Relaxed point defects in HfO2 (Pca21)

Each is one defect in a periodic cell, named by the atoms that it adds and removes. Nearby atoms may have rearranged, and its site needn't be the most stable one. Unless it was free, the lattice is the bulk crystal's, which may come from another functional.

One interstitial Ar atom (ArHf24O48), relaxed in r2SCAN with the lattice free:
73
Lattice="-10.6374 -5.0635 0.1329 -5.2856 -10.0612 -5.0062 -5.3821 -10.1281 5.2383" pbc="T T T"
Ar -12.6 -13.279 -4.038
O -9.092 -10.214 -3.721
O -6.452 -9.862 -3.687
O -14.423 -15.29 -3.513
O -9.987 -12.891 -3.178
O -7.239 -12.206 -3.203
O -4.578 -7.827 -3.201
Hf -8.101 -13.87 -2.529
Hf -8.113 -8.902 -2.399
Hf -16.117 -16.341 -2.291
Hf -10.779 -11.265 -2.26
Hf -10.851 -16.464 -2.244
Hf -13.723 -13.826 -1.916
O -12.731 -12.018 -1.94
O -4.103 -5.24 -1.382
O -9.427 -15.232 -1.319
O -12.139 -14.937 -1.151
O -17.369 -19.903 -1.12
O -9.38 -10.266 -1.145
O -6.812 -9.968 -1.127
O -11.957 -9.744 -1.129
O -14.852 -15.303 -0.942
O -6.115 -7.338 -0.786
O -3.334 -2.84 -0.771
O -19.541 -22.852 -0.654
O -8.675 -12.978 -0.638
O -8.694 -7.889 -0.605
O -14.083 -17.999 -0.489
O -16.67 -17.359 -0.476
O -11.307 -7.171 -0.536
O -11.461 -17.334 -0.425
O -11.089 -12.136 -0.215
Hf -18.492 -21.186 -0.055
O -14.16 -13.027 -0.137
Hf -5.011 -3.924 -0.049
Hf -13 -11.287 0.089
Hf -7.805 -11.339 0.147
Hf -10.439 -8.904 0.146
Hf -10.434 -13.976 0.165
Hf -5.333 -8.942 0.21
Hf -7.776 -6.238 0.167
Hf -15.789 -19.052 0.282
Hf -10.501 -19.033 0.26
Hf -13.198 -16.334 0.253
O -6.097 -5.354 1.138
O -3.606 -5.019 1.078
O -9.144 -15.349 1.245
O -11.885 -14.965 1.421
O -9.169 -10.32 1.412
O -11.761 -9.923 1.405
O -17.186 -20.274 1.474
O -6.583 -10.013 1.466
O -14.569 -15.4 1.574
O -7.245 -12.407 1.93
O -7.326 -7.352 1.939
O -12.683 -17.347 2.013
O -9.896 -13.064 1.995
O -12.642 -12.263 2.011
O -4.746 -8.009 1.959
O -9.947 -7.932 1.98
O -15.3 -18.07 2.114
Hf -10.803 -11.353 2.623
Hf -10.972 -16.338 2.749
Hf -8.15 -14.068 2.657
Hf -13.544 -13.945 2.731
Hf -8.225 -8.981 2.721
Hf -16.141 -16.389 2.875
O -12.179 -14.98 4.003
O -9.475 -10.32 3.968
O -6.813 -9.912 3.995
O -14.779 -15.317 4.14
O -11.4 -12.286 4.394
Hf -7.863 -11.288 5.233
